Relaxed structures: P63/mmc Mg(10-10) on Pbam Y4C5(100)

8 cells of Mg(10-10) on 3 of Y4C5(100), with [1-21-6] along [001]; the film is strained by +0.5% and −0.8% in the plane and +0.3% along its normal. The learned potential PET-MAD placed the film on the substrate, for up to three pairs of terminations. DFT then relaxed up to 6 Å on each side of the interface, with the rest of the substrate held and the rest of the film rigid, and the same atoms of each slab alone.

The interface (C60Mg80Y48), relaxed in r2SCAN+rVV10:
188
Lattice="-10.9839 0 0 -3.6613 -11.9391 0 0 0 40.32" pbc="T T F"
Y -12.81 -6.39 6.971
Y -9.149 -6.39 6.971
Y -5.487 -6.39 6.971
C -12.81 -8.729 7.558
C -9.149 -8.729 7.558
C -5.487 -8.729 7.558
Y -10.975 -3.541 7.94
Y -7.314 -3.541 7.94
Y -3.652 -3.541 7.94
C -12.813 -9.821 8.207
C -9.152 -9.821 8.207
C -5.49 -9.821 8.207
C -10.981 -5.926 8.472
C -7.319 -5.926 8.472
C -3.658 -5.926 8.472
Y -10.982 -8.327 9.237
Y -7.32 -8.327 9.237
Y -3.659 -8.327 9.237
C -9.156 -1.878 9.377
C -5.495 -1.878 9.377
C -1.833 -1.878 9.377
C -9.144 -3.204 9.465
C -5.483 -3.204 9.465
C -1.821 -3.204 9.465
Y -12.817 -11.454 10.151
Y -9.156 -11.454 10.151
Y -5.494 -11.454 10.151
Y -9.148 -5.458 10.189
Y -5.487 -5.458 10.189
Y -1.826 -5.458 10.189
C -12.812 -9.113 10.914
C -9.151 -9.113 10.914
C -5.49 -9.113 10.914
C -12.817 -7.81 11.144
C -9.156 -7.81 11.144
C -5.494 -7.81 11.144
Y -10.982 -2.334 11.13
Y -7.321 -2.334 11.13
Y -3.66 -2.334 11.13
C -10.985 -11.923 11.811
C -7.324 -11.923 11.811
C -3.663 -11.923 11.811
Y -10.984 -9.599 12.525
Y -7.323 -9.599 12.525
Y -3.661 -9.599 12.525
C -9.153 -4.109 12.463
C -5.492 -4.109 12.463
C -1.831 -4.109 12.463
C -9.153 -2.809 12.732
C -5.492 -2.809 12.732
C -1.831 -2.809 12.732
Y -9.153 -0.508 13.427
Y -5.492 -0.508 13.427
Y -1.831 -0.508 13.427
Y -12.815 -6.478 13.496
Y -9.153 -6.478 13.496
Y -5.492 -6.478 13.496
C -12.815 -8.778 14.191
C -9.153 -8.778 14.191
C -5.492 -8.778 14.191
Y -10.991 -3.64 14.411
Y -7.33 -3.634 14.397
Y -3.65 -3.641 14.398
C -12.818 -10.057 14.531
C -9.15 -10.061 14.503
C -5.5 -10.057 14.52
C -10.971 -5.961 15.082
C -3.669 -5.956 15.066
C -7.327 -5.947 15.067
Y -10.973 -8.283 15.817
Y -3.681 -8.289 15.811
C -9.156 -1.832 15.829
C -5.493 -1.786 15.841
C -1.831 -1.806 15.832
Y -7.33 -8.294 15.852
C -9.151 -3.147 15.997
C -5.498 -3.106 15.963
C -1.835 -3.128 15.986
Y -9.148 -5.454 16.704
Y -5.486 -5.439 16.651
Y -12.831 -11.441 16.756
Y -9.144 -11.382 16.799
Y -5.513 -11.401 16.833
Y -1.839 -5.475 16.753
C -12.83 -9.144 17.495
C -12.819 -7.832 17.515
C -9.124 -9.088 17.57
C -5.541 -9.08 17.563
Y -3.661 -2.33 17.648
C -5.518 -7.745 17.71
Y -7.321 -2.364 17.686
Y -10.995 -2.344 17.667
C -9.17 -7.76 17.75
C -10.998 -11.903 18.376
C -3.703 -11.911 18.413
C -7.294 -11.92 18.458
C -1.84 -4.036 18.733
C -5.453 -4.138 18.816
C -9.195 -4.14 18.911
Y -11.002 -9.527 19.045
Y -3.683 -9.503 19.027
Y -7.316 -9.528 19.179
C -9.138 -2.908 19.401
C -5.496 -2.936 19.375
C -1.813 -2.921 19.417
Mg -5.749 -6.348 19.588
Mg -9.14 -6.405 19.771
Y -5.46 -0.565 19.879
Y -9.197 -0.502 19.869
Y -1.863 -0.643 20.089
Mg -3.595 -4.053 20.448
Mg -10.907 -3.625 20.731
Mg -7.387 -2.986 21.047
Mg -3.619 -7.133 21.618
Mg -9.573 -8.859 21.844
Mg -4.629 -10.164 22.001
Mg -12.694 -9.396 22.206
Mg -10.864 -11.683 22.299
Mg -6.701 -7.843 22.285
Mg -11.411 -6.279 22.339
Mg -7.55 -11.027 22.519
Mg -5.673 -4.963 22.651
Mg -4.591 -2.059 22.671
Mg -10.101 -1.244 22.763
Mg -8.71 -4.418 23.518
Mg -1.706 -3.037 23.526
Mg -3.054 -5.747 24.304
Mg -5.042 -11.93 24.394
Mg -9.055 -7.321 24.433
Mg -7.255 -1.696 24.403
Mg -4.003 -8.73 24.45
Mg -9.893 -10.286 24.604
Mg -12.932 -11.139 25.076
Mg -6.929 -9.548 25.199
Mg -12.013 -8.091 25.167
Mg -6.09 -6.508 25.243
Mg -11.13 -5.127 25.344
Mg -5.058 -3.602 25.369
Mg -4.262 -0.634 25.351
Mg -10.212 -2.209 25.477
Mg -10.409 -11.824 27.161
Mg -4.459 -10.332 27.161
Mg -9.493 -8.839 27.161
Mg -3.544 -7.347 27.161
Mg -8.578 -5.854 27.161
Mg -2.628 -4.362 27.161
Mg -7.663 -2.87 27.161
Mg -1.713 -1.377 27.161
Mg -7.434 -11.078 28.071
Mg -12.468 -9.585 28.071
Mg -6.519 -8.093 28.071
Mg -11.553 -6.601 28.071
Mg -5.603 -5.108 28.071
Mg -10.637 -3.616 28.071
Mg -4.688 -2.123 28.071
Mg -9.722 -0.631 28.071
Mg -4.914 -11.825 29.923
Mg -9.948 -10.332 29.923
Mg -3.999 -8.84 29.923
Mg -9.033 -7.348 29.923
Mg -3.084 -5.855 29.923
Mg -8.118 -4.363 29.923
Mg -2.168 -2.87 29.923
Mg -7.203 -1.378 29.923
Mg -12.923 -11.08 30.782
Mg -6.973 -9.587 30.782
Mg -12.008 -8.095 30.782
Mg -6.058 -6.602 30.782
Mg -11.092 -5.11 30.782
Mg -5.143 -3.618 30.782
Mg -10.177 -2.125 30.782
Mg -4.227 -0.633 30.782
Mg -10.404 -11.829 32.707
Mg -4.455 -10.337 32.707
Mg -9.489 -8.845 32.707
Mg -3.539 -7.352 32.707
Mg -8.574 -5.86 32.707
Mg -2.624 -4.367 32.707
Mg -7.658 -2.875 32.707
Mg -1.709 -1.383 32.707
Mg -7.428 -11.083 33.476
Mg -12.463 -9.591 33.476
Mg -6.513 -8.099 33.476
Mg -11.547 -6.606 33.476
Mg -5.598 -5.114 33.476
Mg -10.632 -3.622 33.476
Mg -4.682 -2.129 33.476
Mg -9.717 -0.637 33.476

The strained slab of P63/mmc Mg(10-10) alone (Mg80), relaxed in r2SCAN+rVV10:
80
Lattice="-10.9839 0 0 -3.6613 -11.9391 0 0 0 25.6" pbc="T T F"
Mg -10.442 -11.864 6.941
Mg -4.493 -10.372 6.941
Mg -9.527 -8.879 6.941
Mg -3.577 -7.387 6.941
Mg -8.611 -5.895 6.941
Mg -2.662 -4.402 6.941
Mg -7.696 -2.91 6.941
Mg -1.747 -1.417 6.941
Mg -7.468 -11.117 7.709
Mg -12.503 -9.625 7.709
Mg -6.553 -8.133 7.709
Mg -11.587 -6.64 7.709
Mg -5.638 -5.148 7.709
Mg -10.672 -3.656 7.709
Mg -4.722 -2.163 7.709
Mg -9.757 -0.671 7.709
Mg -4.953 -11.861 9.634
Mg -9.987 -10.368 9.634
Mg -4.038 -8.876 9.634
Mg -9.072 -7.384 9.634
Mg -3.122 -5.891 9.634
Mg -8.157 -4.399 9.634
Mg -2.207 -2.907 9.634
Mg -7.241 -1.414 9.634
Mg -12.964 -11.114 10.494
Mg -7.014 -9.621 10.494
Mg -12.048 -8.129 10.494
Mg -6.099 -6.637 10.494
Mg -11.133 -5.144 10.494
Mg -5.183 -3.652 10.494
Mg -10.218 -2.159 10.494
Mg -4.268 -0.667 10.494
Mg -10.449 -11.861 12.344
Mg -4.499 -10.369 12.344
Mg -9.533 -8.876 12.344
Mg -3.584 -7.384 12.344
Mg -8.618 -5.891 12.344
Mg -2.668 -4.399 12.344
Mg -7.703 -2.907 12.344
Mg -1.753 -1.414 12.344
Mg -7.474 -11.115 13.254
Mg -12.508 -9.622 13.254
Mg -6.559 -8.13 13.254
Mg -11.593 -6.638 13.254
Mg -5.643 -5.145 13.254
Mg -10.678 -3.653 13.254
Mg -4.728 -2.16 13.254
Mg -9.762 -0.668 13.254
Mg -4.954 -11.862 15.106
Mg -9.989 -10.369 15.106
Mg -4.039 -8.877 15.106
Mg -9.073 -7.385 15.106
Mg -3.124 -5.892 15.106
Mg -8.158 -4.4 15.106
Mg -2.208 -2.907 15.106
Mg -7.243 -1.415 15.106
Mg -12.963 -11.117 15.965
Mg -7.014 -9.624 15.965
Mg -12.048 -8.132 15.965
Mg -6.098 -6.639 15.965
Mg -11.133 -5.147 15.965
Mg -5.183 -3.655 15.965
Mg -10.217 -2.162 15.965
Mg -4.268 -0.67 15.965
Mg -10.444 -11.866 17.89
Mg -4.495 -10.374 17.89
Mg -9.529 -8.882 17.89
Mg -3.579 -7.389 17.89
Mg -8.614 -5.897 17.89
Mg -2.664 -4.404 17.89
Mg -7.698 -2.912 17.89
Mg -1.749 -1.42 17.89
Mg -7.468 -11.12 18.659
Mg -12.503 -9.628 18.659
Mg -6.553 -8.136 18.659
Mg -11.587 -6.643 18.659
Mg -5.638 -5.151 18.659
Mg -10.672 -3.659 18.659
Mg -4.722 -2.166 18.659
Mg -9.757 -0.674 18.659
